Relaxed point defects in MoTc2V6 (C2/m)

Each is one defect in a periodic cell, named by the atoms that it adds and removes. Nearby atoms may have rearranged, and its site needn't be the most stable one. Unless it was free, the lattice is the bulk crystal's, which may come from another functional.

One V vacancy (Mo8Tc16V47), relaxed in r2SCAN:
71
Lattice="-2.1238 -8.4917 4.5174 0 16.9834 0 -10.6203 0 -4.5185" pbc="T T T"
Mo -10.619 4.244 -4.516
Mo -10.619 12.74 -4.516
V -10.612 -2.113 -3.019
V -8.423 0 -2.974
V -10.612 2.113 -3.019
V -8.482 4.244 -3.025
V -10.62 6.369 -3.017
V -8.483 8.492 -3.029
V -10.62 10.615 -3.017
V -8.482 12.739 -3.025
V -10.611 -4.246 -1.487
V -8.535 -2.138 -1.48
V -10.604 0 -1.492
V -8.535 2.138 -1.48
V -4.206 2.139 -1.488
V -10.611 4.246 -1.487
V -6.372 4.221 -1.503
V -8.497 6.36 -1.484
V -4.245 6.365 -1.521
V -10.61 8.492 -1.478
V -6.365 8.492 -1.489
V -8.497 10.623 -1.484
V -4.245 10.619 -1.521
V -6.372 12.762 -1.503
V -4.206 14.845 -1.488
Mo -6.369 -2.035 -0.076
Mo -6.369 2.035 -0.076
Tc -10.599 -6.373 0.021
Tc -8.487 -4.232 -0.005
Tc -10.616 -2.124 0.009
Tc -8.505 0 -0.001
Tc -4.241 0 0.003
Tc -10.616 2.124 0.009
Tc -2.129 2.124 -0.005
Tc -8.487 4.232 -0.005
Tc -4.258 4.236 -0.002
Tc -10.599 6.373 0.021
Mo -6.379 6.374 0.009
Tc -2.14 6.364 -0.008
Mo -12.737 8.492 -0.003
Tc -8.501 8.492 -0.008
Tc -4.246 8.492 -0.013
Mo -0.004 8.492 0.002
Mo -6.379 10.609 0.009
Tc -2.14 10.62 -0.008
Tc -4.258 12.748 -0.002
Tc -2.129 14.859 -0.005
V -8.502 -6.397 1.513
V -6.373 -4.249 1.485
V -8.492 -2.123 1.486
V -4.252 -2.119 1.476
V -6.376 0 1.484
V -2.133 0 1.485
V -8.492 2.123 1.486
V -4.252 2.119 1.476
V -6.373 4.249 1.485
V -2.135 4.247 1.49
V -8.502 6.397 1.513
V -4.246 6.378 1.48
V -2.134 8.492 1.488
V -4.246 10.605 1.48
V -2.135 12.737 1.49
V -6.436 8.492 1.552
V -4.257 -4.245 3.022
V -2.131 -2.124 3.021
V -4.262 0 3.02
V -2.131 2.124 3.021
V -4.257 4.245 3.022
V -2.122 6.37 3.022
V -4.263 8.492 3.019
V -2.122 10.614 3.022

One Mo vacancy (Mo7Tc16V48), relaxed in r2SCAN:
71
Lattice="-2.1238 -8.4917 4.5174 0 16.9834 0 -10.6203 0 -4.5185" pbc="T T T"
V -10.617 -2.056 -3.063
V -8.553 0 -3.07
V -10.617 2.056 -3.063
V -8.508 4.24 -3.023
V -10.631 6.376 -3.014
V -8.491 8.492 -3.031
V -10.631 10.608 -3.014
V -8.508 12.743 -3.023
V -10.624 -4.253 -1.494
V -8.516 -2.114 -1.505
V -10.611 0 -1.465
V -6.375 0 -1.492
V -8.516 2.114 -1.505
V -4.231 2.11 -1.493
V -6.38 4.241 -1.499
V -10.624 4.253 -1.494
V -8.511 6.38 -1.498
V -4.237 6.364 -1.491
V -10.679 8.492 -1.458
V -6.377 8.492 -1.496
V -8.511 10.604 -1.498
V -4.237 10.619 -1.491
V -6.38 12.742 -1.499
V -4.231 14.873 -1.493
Tc -10.633 -6.389 0.001
Tc -8.516 -4.255 -0.005
Tc -10.619 -2.13 -0.005
Mo -6.373 -2.125 -0.001
Tc -8.504 0 -0.012
Tc -4.224 0 0.004
Tc -10.619 2.13 -0.005
Mo -6.373 2.125 -0.001
Tc -2.112 2.103 -0.002
Tc -4.228 4.236 0.004
Mo 0 4.228 0
Tc -8.516 4.255 -0.005
Tc -10.633 6.389 0.001
Mo -6.371 6.367 0
Tc -2.126 6.362 0.003
Tc -8.52 8.492 -0.005
Tc -4.241 8.492 0.011
Mo 0 8.492 0
Mo -6.371 10.617 0
Tc -2.126 10.622 0.003
Tc -4.228 12.747 0.004
Mo 0 12.756 0
Tc -2.112 14.88 -0.002
V -8.513 -6.382 1.492
V -6.364 -4.251 1.498
V -8.507 -2.127 1.49
V -4.233 -2.112 1.497
V -6.367 0 1.495
V -2.065 0 1.457
V -8.507 2.127 1.49
V -4.233 2.112 1.497
V -2.12 4.238 1.493
V -6.364 4.251 1.498
V -8.513 6.382 1.492
V -4.228 6.377 1.503
V -6.369 8.492 1.491
V -2.133 8.492 1.464
V -4.228 10.606 1.503
V -2.12 12.745 1.493
V -4.236 -4.251 3.022
V -2.113 -2.116 3.013
V -4.253 0 3.03
V -2.113 2.116 3.013
V -4.236 4.251 3.022
V -2.127 6.436 3.062
V -4.191 8.492 3.069
V -2.127 10.548 3.062

One Tc vacancy (Mo8Tc15V48), relaxed in r2SCAN:
71
Lattice="-2.1238 -8.4917 4.5174 0 16.9834 0 -10.6203 0 -4.5185" pbc="T T T"
V -8.43 0 -3.063
V -8.488 8.492 -3.066
V -10.612 -2.113 -3.021
V -10.612 2.113 -3.021
V -8.478 4.241 -3.026
V -10.604 6.375 -3.014
V -10.604 10.609 -3.014
V -8.478 12.742 -3.026
V -10.596 -4.248 -1.499
V -8.491 -2.115 -1.502
V -10.613 0 -1.494
V -6.369 0 -1.461
V -8.491 2.115 -1.502
V -4.251 2.115 -1.498
V -10.596 4.248 -1.499
V -6.387 4.258 -1.495
V -8.506 6.416 -1.468
V -4.249 6.379 -1.492
V -10.55 8.492 -1.456
V -6.412 8.492 -1.48
V -8.506 10.567 -1.468
V -4.249 10.604 -1.492
V -6.387 12.726 -1.495
V -4.251 14.868 -1.498
Tc -10.595 -6.38 0.001
Mo -12.734 -4.255 -0.002
Tc -8.505 -4.256 -0.004
Tc -10.609 -2.128 0.001
Mo -6.375 -2.131 -0.002
Tc -8.502 0 -0.01
Tc -4.239 0 0.004
Tc -10.609 2.128 0.001
Mo -6.375 2.131 -0.002
Tc -2.134 2.125 -0.003
Mo -12.734 4.255 -0.002
Tc -8.505 4.256 -0.004
Tc -4.251 4.255 0.004
Tc -10.595 6.38 0.001
Mo -6.39 6.386 0
Tc -2.13 6.366 -0.002
Mo -12.727 8.492 -0.003
Tc -4.251 8.492 0.003
Mo -0.003 8.492 0.006
Mo -6.39 10.597 0
Tc -2.13 10.617 -0.002
Tc -4.251 12.729 0.004
Tc -2.134 14.858 -0.003
V -8.508 -6.417 1.469
V -6.388 -4.252 1.5
V -8.514 -2.115 1.495
V -4.244 -2.129 1.494
V -6.368 0 1.494
V -2.13 0 1.492
V -8.514 2.115 1.495
V -4.244 2.129 1.494
V -6.388 4.252 1.5
V -2.129 4.251 1.493
V -8.508 6.417 1.469
V -4.252 6.38 1.493
V -6.404 8.492 1.478
V -2.132 8.492 1.488
V -4.252 10.604 1.493
V -2.129 12.732 1.493
V -4.259 -4.251 3.024
V -2.125 -2.128 3.021
V -4.254 0 3.029
V -2.125 2.128 3.021
V -4.259 4.251 3.024
V -2.119 6.38 3.019
V -4.25 8.492 3.032
V -2.119 10.604 3.019
